Relaxed structures: Fm-3m BaTe(100) on R-3m RbLaO2(0001)

6 cells of BaTe(100) on 12 of RbLaO2(0001), with [03-1] along [11-20]; the film is strained by +2.1% and −4.6% in the plane and +0.6% along its normal. The learned potential PET-MAD placed the film on the substrate, for up to three pairs of terminations. DFT then relaxed up to 6 Å on each side of the interface, with the rest of the substrate held and the rest of the film rigid, and the same atoms of each slab alone.

The interface (36 Ba, 36 La, 72 O, 36 Rb and 36 Te atoms), relaxed in r2SCAN+rVV10:
216
Lattice="5.5835 -9.671 0 13.0283 3.2237 0 0 0 53.76" pbc="T T F"
Rb 7.249 -6.561 6.753
Rb 14.694 -6.561 6.753
Rb 5.388 -3.338 6.753
Rb 12.832 -3.338 6.753
Rb 3.526 -0.114 6.753
Rb 10.971 -0.114 6.753
O 9.189 -7.588 8.522
O 7.327 -4.365 8.522
O 14.772 -4.365 8.522
O 5.466 -1.141 8.522
O 12.911 -1.141 8.522
O 11.05 2.083 8.522
O 5.636 -7.491 8.713
O 13.081 -7.491 8.713
O 3.775 -4.267 8.713
O 11.219 -4.267 8.713
O 1.913 -1.044 8.713
O 9.358 -1.044 8.713
La 9.304 -5.37 9.647
La 16.748 -5.37 9.647
La 7.443 -2.147 9.647
La 14.887 -2.147 9.647
La 5.581 1.077 9.647
La 13.026 1.077 9.647
La 7.425 -8.604 9.88
La 5.564 -5.38 9.88
La 13.009 -5.381 9.88
La 3.703 -2.157 9.88
La 11.147 -2.157 9.88
La 9.286 1.067 9.88
O 11.1 -6.487 10.94
O 9.239 -3.263 10.94
O 16.684 -3.263 10.94
O 7.378 -0.04 10.94
O 14.823 -0.04 10.94
O 12.962 3.184 10.94
O 7.484 -6.423 11.022
O 14.929 -6.423 11.022
O 5.623 -3.199 11.022
O 13.068 -3.199 11.022
O 3.762 0.024 11.022
O 11.207 0.024 11.022
Rb 5.583 -7.522 12.993
Rb 9.306 -7.522 12.993
Rb 13.028 -7.522 12.993
Rb 3.722 -4.298 12.993
Rb 7.445 -4.298 12.993
Rb 11.167 -4.298 12.993
Rb 14.889 -4.298 12.993
Rb 1.861 -1.075 12.993
Rb 5.583 -1.075 12.993
Rb 9.306 -1.075 12.993
Rb 13.028 -1.075 12.993
Rb 11.167 2.149 12.993
O 7.445 -8.596 15.047
O 5.583 -5.373 15.047
O 9.306 -5.373 15.047
O 13.028 -5.373 15.047
O 16.751 -5.373 15.047
O 3.722 -2.149 15.047
O 7.445 -2.149 15.047
O 11.167 -2.149 15.047
O 14.889 -2.149 15.047
O 5.583 1.075 15.047
O 9.306 1.075 15.047
O 13.028 1.075 15.047
La 3.722 -6.447 16.238
La 7.445 -6.447 16.238
La 11.167 -6.447 16.238
La 14.889 -6.447 16.238
La 1.861 -3.224 16.238
La 5.583 -3.224 16.238
La 9.306 -3.224 16.238
La 13.028 -3.224 16.238
La 0 0 16.238
La 3.722 0 16.238
La 7.445 0 16.238
La 11.167 0 16.238
O 5.583 -7.522 17.43
O 9.306 -7.522 17.43
O 13.028 -7.522 17.43
O 3.722 -4.298 17.43
O 7.445 -4.298 17.43
O 11.167 -4.298 17.43
O 14.889 -4.298 17.43
O 1.861 -1.075 17.43
O 5.583 -1.075 17.43
O 9.306 -1.075 17.43
O 13.028 -1.075 17.43
O 11.167 2.149 17.43
Rb 7.445 -8.596 19.483
Rb 5.583 -5.373 19.483
Rb 9.306 -5.373 19.483
Rb 13.028 -5.373 19.483
Rb 16.751 -5.373 19.483
Rb 3.722 -2.149 19.483
Rb 7.445 -2.149 19.483
Rb 11.167 -2.149 19.483
Rb 14.889 -2.149 19.483
Rb 5.583 1.075 19.483
Rb 9.306 1.075 19.483
Rb 13.028 1.075 19.483
O 7.394 -6.478 21.477
O 14.829 -6.475 21.493
O 12.98 -3.253 21.486
O 5.529 -3.248 21.483
O 3.674 -0.033 21.477
O 11.117 -0.028 21.477
O 5.652 -9.632 21.573
O 3.792 -6.406 21.581
O 11.246 -6.408 21.584
O 1.93 -3.183 21.567
O 9.383 -3.181 21.568
O 7.506 0.048 21.583
La 9.321 -7.519 22.587
La 7.458 -4.29 22.581
La 14.903 -4.293 22.605
La 5.593 -1.064 22.61
La 13.039 -1.065 22.592
La 11.173 2.158 22.603
La 3.716 -4.304 22.844
La 1.843 -1.083 22.828
La 9.297 -1.077 22.839
La 5.579 -7.524 22.868
La 13.015 -7.528 22.872
La 11.165 -4.3 22.856
O 9.243 -5.407 23.765
O 16.679 -5.416 23.787
O 7.387 -2.191 23.777
O 14.824 -2.178 23.787
O 5.492 1.027 23.804
O 12.956 1.031 23.785
O 7.573 -8.518 23.979
O 5.725 -5.306 23.982
O 13.156 -5.29 24.011
O 3.828 -2.081 23.983
O 11.293 -2.072 23.99
O 9.427 1.146 23.979
Rb 7.739 -6.303 25.678
Rb 15.057 -6.335 25.706
Rb 5.758 -3.127 25.667
Rb 13.24 -3.066 25.695
Rb 3.78 0.049 25.68
Rb 11.32 0.078 25.685
Te 9.672 -5.662 29.339
Te 16.183 -4.048 29.319
Te 12.22 -1.348 29.322
Te 1.725 -0.245 29.339
Te 8.245 1.355 29.334
Ba 2.444 -3.754 29.371
Te 5.7 -2.947 29.404
Ba 8.961 -2.154 29.373
Ba 6.416 -6.476 29.51
Ba 12.936 -4.878 29.495
Ba 4.98 0.571 29.515
Ba 11.493 2.183 29.5
Te 6.458 -6.457 32.914
Ba 9.711 -5.631 32.894
Te 12.973 -4.845 32.905
Ba 16.225 -4.021 32.887
Te 2.442 -3.761 32.854
Ba 5.7 -2.953 32.91
Te 8.96 -2.147 32.856
Ba 12.216 -1.344 32.882
Ba 1.689 -0.276 32.894
Te 4.941 0.551 32.917
Ba 8.203 1.335 32.892
Te 11.456 2.159 32.907
Ba 6.476 -6.446 36.413
Te 9.733 -5.64 36.413
Ba 12.99 -4.834 36.413
Te 16.247 -4.028 36.413
Ba 2.443 -3.76 36.413
Te 5.7 -2.954 36.413
Ba 8.957 -2.148 36.413
Te 12.214 -1.342 36.413
Te 1.668 -0.267 36.413
Ba 4.925 0.539 36.413
Te 8.182 1.344 36.413
Ba 11.439 2.15 36.413
Te 6.476 -6.446 39.944
Ba 9.733 -5.64 39.944
Te 12.99 -4.834 39.944
Ba 16.247 -4.028 39.944
Te 2.443 -3.76 39.944
Ba 5.7 -2.954 39.944
Te 8.957 -2.148 39.944
Ba 12.214 -1.342 39.944
Ba 1.668 -0.267 39.944
Te 4.925 0.539 39.944
Ba 8.182 1.344 39.944
Te 11.439 2.15 39.944
Ba 6.476 -6.445 43.476
Te 9.735 -5.637 43.451
Ba 12.99 -4.833 43.476
Te 16.249 -4.026 43.451
Ba 2.443 -3.758 43.476
Te 5.702 -2.951 43.451
Ba 8.957 -2.146 43.476
Te 12.216 -1.339 43.451
Te 1.67 -0.265 43.451
Ba 4.925 0.54 43.476
Te 8.184 1.347 43.451
Ba 11.439 2.152 43.476
Ba 9.733 -5.643 46.886
Ba 16.248 -4.031 46.886
Ba 5.701 -2.956 46.886
Ba 12.215 -1.344 46.886
Ba 1.668 -0.27 46.886
Ba 8.182 1.342 46.886
Te 6.477 -6.446 46.975
Te 12.991 -4.834 46.975
Te 2.445 -3.759 46.975
Te 8.959 -2.148 46.975
Te 4.926 0.539 46.975
Te 11.44 2.151 46.975

The strained slab of Fm-3m BaTe(100) alone (36 Ba and 36 Te atoms), relaxed in r2SCAN+rVV10:
72
Lattice="5.5835 -9.671 0 13.0283 3.2237 0 0 0 30.72" pbc="T T F"
Te 9.733 -5.635 6.564
Te 16.247 -4.023 6.564
Te 5.701 -2.949 6.564
Te 12.215 -1.337 6.564
Te 1.668 -0.262 6.564
Te 8.182 1.35 6.564
Ba 6.476 -6.444 6.654
Ba 12.99 -4.833 6.654
Ba 2.444 -3.758 6.654
Ba 8.958 -2.146 6.654
Ba 4.925 0.54 6.654
Ba 11.439 2.152 6.654
Te 6.476 -6.44 10.088
Ba 9.732 -5.638 10.062
Te 12.99 -4.828 10.088
Ba 16.246 -4.026 10.062
Te 2.443 -3.754 10.088
Ba 5.7 -2.951 10.062
Te 8.957 -2.142 10.088
Ba 12.214 -1.339 10.062
Ba 1.667 -0.265 10.062
Te 4.925 0.544 10.088
Ba 8.181 1.347 10.062
Te 11.439 2.156 10.088
Ba 6.476 -6.442 13.594
Te 9.734 -5.636 13.594
Ba 12.991 -4.831 13.594
Te 16.248 -4.025 13.594
Ba 2.444 -3.756 13.594
Te 5.701 -2.95 13.594
Ba 8.958 -2.144 13.594
Te 12.215 -1.338 13.594
Te 1.668 -0.264 13.594
Ba 4.926 0.542 13.594
Te 8.183 1.348 13.594
Ba 11.44 2.154 13.594
Te 6.476 -6.442 17.124
Ba 9.734 -5.636 17.124
Te 12.991 -4.831 17.124
Ba 16.248 -4.025 17.124
Te 2.444 -3.756 17.124
Ba 5.701 -2.95 17.124
Te 8.958 -2.144 17.124
Ba 12.215 -1.338 17.124
Ba 1.668 -0.264 17.124
Te 4.926 0.542 17.124
Ba 8.183 1.348 17.124
Te 11.44 2.154 17.124
Te 9.736 -5.634 20.631
Te 16.25 -4.022 20.631
Te 5.703 -2.947 20.631
Te 12.217 -1.336 20.631
Te 1.671 -0.261 20.631
Te 8.185 1.351 20.631
Ba 6.476 -6.441 20.657
Ba 12.991 -4.829 20.657
Ba 2.444 -3.755 20.657
Ba 8.958 -2.143 20.657
Ba 4.926 0.544 20.657
Ba 11.44 2.155 20.657
Ba 9.734 -5.639 24.066
Ba 16.248 -4.027 24.066
Ba 5.702 -2.953 24.066
Ba 12.216 -1.341 24.066
Ba 1.669 -0.266 24.066
Ba 8.183 1.346 24.066
Te 6.478 -6.442 24.156
Te 12.992 -4.83 24.156
Te 2.445 -3.756 24.156
Te 8.959 -2.144 24.156
Te 4.927 0.542 24.156
Te 11.441 2.154 24.156
